Relaxed point defects in ZrY5Al3Si6 (Imm2)

Each is one defect in a periodic cell, named by the atoms that it adds and removes. Nearby atoms may have rearranged, and its site needn't be the most stable one. Unless it was free, the lattice is the bulk crystal's, which may come from another functional.

One Y vacancy (Al12Si24Y19Zr4), relaxed in r2SCAN:
59
Lattice="-2.0103 8.5769 -4.3007 6.0309 8.5769 4.3007 10.0514 -8.5769 -4.3007" pbc="T T T"
Zr 8.044 0.006 -6.876
Y 6.041 2.875 -6.189
Y 10.039 2.866 -6.195
Al 6.038 0.001 -4.525
Al 10.044 0.003 -4.523
Al 10.048 -5.719 -4.369
Si 8.038 -4.046 -4.358
Si 8.038 -1.586 -4.439
Si 4.034 1.61 -4.41
Si 8.041 1.594 -4.434
Si 12.05 1.606 -4.413
Si 8.047 4.042 -4.36
Si 12.04 4.041 -4.352
Al 2.018 5.744 -4.357
Al 10.042 5.747 -4.36
Si 4.036 4.03 -4.35
Al 6.037 5.714 -4.325
Si -0.002 7.392 -4.295
Si 4.024 7.407 -4.295
Si 8.038 7.411 -4.293
Si 12.061 7.397 -4.289
Zr 6.031 8.572 -2.565
Y 6.079 -2.762 -2.528
Y 10.011 -2.753 -2.535
Y 2.004 2.824 -2.539
Y 6.07 2.771 -2.53
Y 10.022 2.768 -2.526
Y 14.071 2.822 -2.548
Zr 2.006 8.578 -2.547
Zr 10.058 8.579 -2.548
Y -0.008 5.727 -1.893
Y 4.022 5.704 -1.884
Y 8.045 5.696 -1.879
Y 12.064 5.711 -1.893
Y 4.018 11.428 -1.886
Y 8.047 11.447 -1.885
Y 3.997 -0.001 -1.827
Y 12.086 0 -1.828
Al 4.023 8.574 -0.166
Al 8.041 8.576 -0.167
Al 4.024 2.829 -0.059
Al 12.062 2.835 -0.059
Si 2 4.539 -0.05
Si 6.03 4.53 -0.056
Si 2.002 6.972 -0.112
Si 6.032 6.953 -0.116
Si 10.06 6.967 -0.108
Si 6.035 10.194 -0.119
Si 6.035 12.629 -0.06
Al 4.016 14.3 -0.063
Si 2.007 1.178 0.009
Si 6.035 1.165 0.003
Si 10.055 1.169 0.008
Si 14.073 1.182 0.012
Al 8.045 2.855 -0.031
Si 10.07 4.548 -0.046
Y 4.012 5.753 1.761
Y 8.042 5.75 1.76
Y 6.029 8.575 2.457

One Zr vacancy (Al12Si24Y20Zr3), relaxed in r2SCAN:
59
Lattice="-2.0103 8.5769 -4.3007 6.0309 8.5769 4.3007 10.0514 -8.5769 -4.3007" pbc="T T T"
Y 6.054 2.792 -6.196
Y 10.02 2.813 -6.206
Al 10.047 -5.715 -4.389
Si 8.033 -4.059 -4.362
Si 8.043 -1.648 -4.36
Al 6.053 -0.008 -4.449
Al 10.032 -0.002 -4.447
Si 4.025 1.601 -4.422
Si 8.045 1.64 -4.356
Si 12.056 1.609 -4.43
Si 4.032 4.032 -4.37
Si 12.046 4.032 -4.382
Si 8.037 4.054 -4.354
Al 2.029 5.731 -4.357
Al 6.031 5.714 -4.353
Al 10.034 5.723 -4.365
Si 0.071 7.388 -4.307
Si 4.032 7.395 -4.289
Si 8.033 7.394 -4.289
Si 11.985 7.391 -4.307
Y 2.01 2.836 -2.552
Y 14.069 2.848 -2.562
Zr 2.05 8.577 -2.555
Zr 10.011 8.573 -2.552
Y 6.041 -2.839 -2.539
Y 10.039 -2.849 -2.548
Y 6.039 2.82 -2.535
Y 10.043 2.836 -2.54
Zr 6.031 8.573 -2.534
Y 4.048 -0.003 -1.85
Y 12.035 -0.003 -1.853
Y 4.026 5.719 -1.894
Y 8.041 5.733 -1.881
Y -0.022 5.755 -1.905
Y 12.074 5.759 -1.904
Y 4.019 11.434 -1.895
Y 8.048 11.429 -1.893
Y 8.04 -0.007 -1.818
Al 4.031 2.846 -0.061
Al 12.048 2.848 -0.07
Si 2.001 4.541 -0.077
Si 6.03 4.533 -0.063
Si 10.059 4.54 -0.068
Si 2 6.964 -0.125
Si 6.025 6.958 -0.105
Si 10.06 6.969 -0.117
Al 4.017 8.575 -0.149
Al 8.041 8.577 -0.147
Si 6.027 10.197 -0.112
Si 6.035 12.62 -0.075
Al 4.015 14.299 -0.076
Si 2.082 1.189 -0.008
Si 6.04 1.18 0.015
Si 10.043 1.177 0.01
Si 14.001 1.191 -0.012
Al 8.046 2.853 -0.046
Y 4.018 5.744 1.75
Y 8.039 5.756 1.756
Y 6.031 8.579 2.534

One Al vacancy (Al11Si24Y20Zr4), relaxed in r2SCAN:
59
Lattice="-2.0103 8.5769 -4.3007 6.0309 8.5769 4.3007 10.0514 -8.5769 -4.3007" pbc="T T T"
Zr 8.045 0.005 -6.842
Y 6.038 2.853 -6.183
Y 10.048 2.857 -6.181
Al 6.034 -0.004 -4.458
Al 10.054 -0.007 -4.457
Al 10.052 -5.725 -4.358
Si 8.048 -4.058 -4.366
Si 8.047 -1.628 -4.419
Si 4.021 1.624 -4.423
Si 8.045 1.622 -4.377
Si 12.064 1.614 -4.421
Si 4.018 4.043 -4.369
Si 12.064 4.045 -4.366
Al 2.009 5.728 -4.361
Al 6.03 5.743 -4.356
Al 10.058 5.739 -4.358
Si 8.042 4.044 -4.313
Si -0.003 7.403 -4.287
Si 4.002 7.399 -4.282
Si 8.06 7.414 -4.287
Si 12.065 7.4 -4.286
Y 6.033 -2.828 -2.552
Y 2.007 2.821 -2.555
Y 14.071 2.821 -2.555
Zr 6.03 8.507 -2.558
Zr 2.004 8.573 -2.552
Zr 10.058 8.584 -2.559
Y 10.054 -2.827 -2.536
Y 6.013 2.824 -2.518
Y 10.076 2.834 -2.52
Y -0.001 5.709 -1.9
Y 4.017 5.708 -1.883
Y 12.067 5.714 -1.89
Y 8.042 5.775 -1.878
Y 4.012 11.425 -1.924
Y 8.042 11.438 -1.928
Y 8.043 -0.061 -1.826
Y 4.024 0.007 -1.822
Y 12.06 0.003 -1.83
Al 4.018 8.566 -0.159
Si 6.031 10.199 -0.16
Al 4.028 2.849 -0.057
Al 12.054 2.853 -0.058
Si 2.003 4.523 -0.057
Si 6.063 4.528 -0.064
Si 10.025 4.543 -0.071
Si 6.015 6.945 -0.112
Si 2.006 6.951 -0.117
Si 10.068 6.962 -0.117
Al 8.042 8.572 -0.146
Si 6.028 12.621 -0.099
Al 4.019 14.307 -0.063
Si 2.006 1.184 0.02
Si 6.082 1.174 0.022
Si 10.002 1.191 0.015
Si 14.075 1.182 0.011
Y 8.041 5.807 1.744
Y 4.018 5.747 1.755
Y 6.028 8.58 2.466

One Si vacancy (Al12Si23Y20Zr4), relaxed in r2SCAN:
59
Lattice="-2.0103 8.5769 -4.3007 6.0309 8.5769 4.3007 10.0514 -8.5769 -4.3007" pbc="T T T"
Zr 8.042 -0.024 -6.867
Y 6.025 2.837 -6.168
Y 10.057 2.84 -6.176
Al 6.041 -0.006 -4.455
Al 10.042 -0.003 -4.46
Si 8.048 -4.066 -4.35
Si 8.044 -1.646 -4.405
Si 4.021 1.61 -4.415
Si 8.04 1.6 -4.433
Si 12.061 1.61 -4.42
Si 4.02 4.031 -4.365
Si 12.064 4.037 -4.368
Al 2.006 5.725 -4.357
Al 10.055 -5.725 -4.338
Al 6.03 5.78 -4.341
Al 10.052 5.78 -4.342
Si 0.002 7.392 -4.29
Si 4.02 7.389 -4.292
Si 8.044 7.417 -4.284
Si 12.06 7.39 -4.296
Y 6.027 2.812 -2.565
Y 10.054 2.822 -2.573
Y 6.038 -2.828 -2.541
Y 10.054 -2.799 -2.536
Y 2.011 2.82 -2.538
Y 14.074 2.82 -2.546
Zr 2.012 8.577 -2.548
Zr 6.031 8.59 -2.549
Zr 10.052 8.592 -2.547
Y 0.003 5.715 -1.886
Y 4.023 5.709 -1.893
Y 8.039 5.734 -1.898
Y 12.058 5.715 -1.89
Y 4.021 11.437 -1.898
Y 8.037 11.442 -1.893
Y 4.019 -0.005 -1.833
Y 8.042 0.009 -1.83
Y 12.059 0.013 -1.836
Al 4.022 8.575 -0.158
Al 4.019 2.843 -0.06
Al 8.038 2.87 -0.084
Al 12.063 2.855 -0.063
Si 2.009 4.52 -0.051
Si 6.025 4.523 -0.065
Si 10.052 4.531 -0.065
Si 2.01 6.956 -0.112
Si 6.034 6.959 -0.125
Si 10.045 6.952 -0.122
Al 8.038 8.578 -0.15
Si 6.031 10.195 -0.119
Si 6.029 12.625 -0.062
Al 4.025 14.306 -0.061
Si 2.011 1.179 0.017
Si 6.032 1.178 0.011
Si 10.054 1.199 0.01
Si 14.067 1.169 0.019
Y 4.012 5.747 1.755
Y 8.039 5.751 1.751
Y 6.032 8.576 2.467
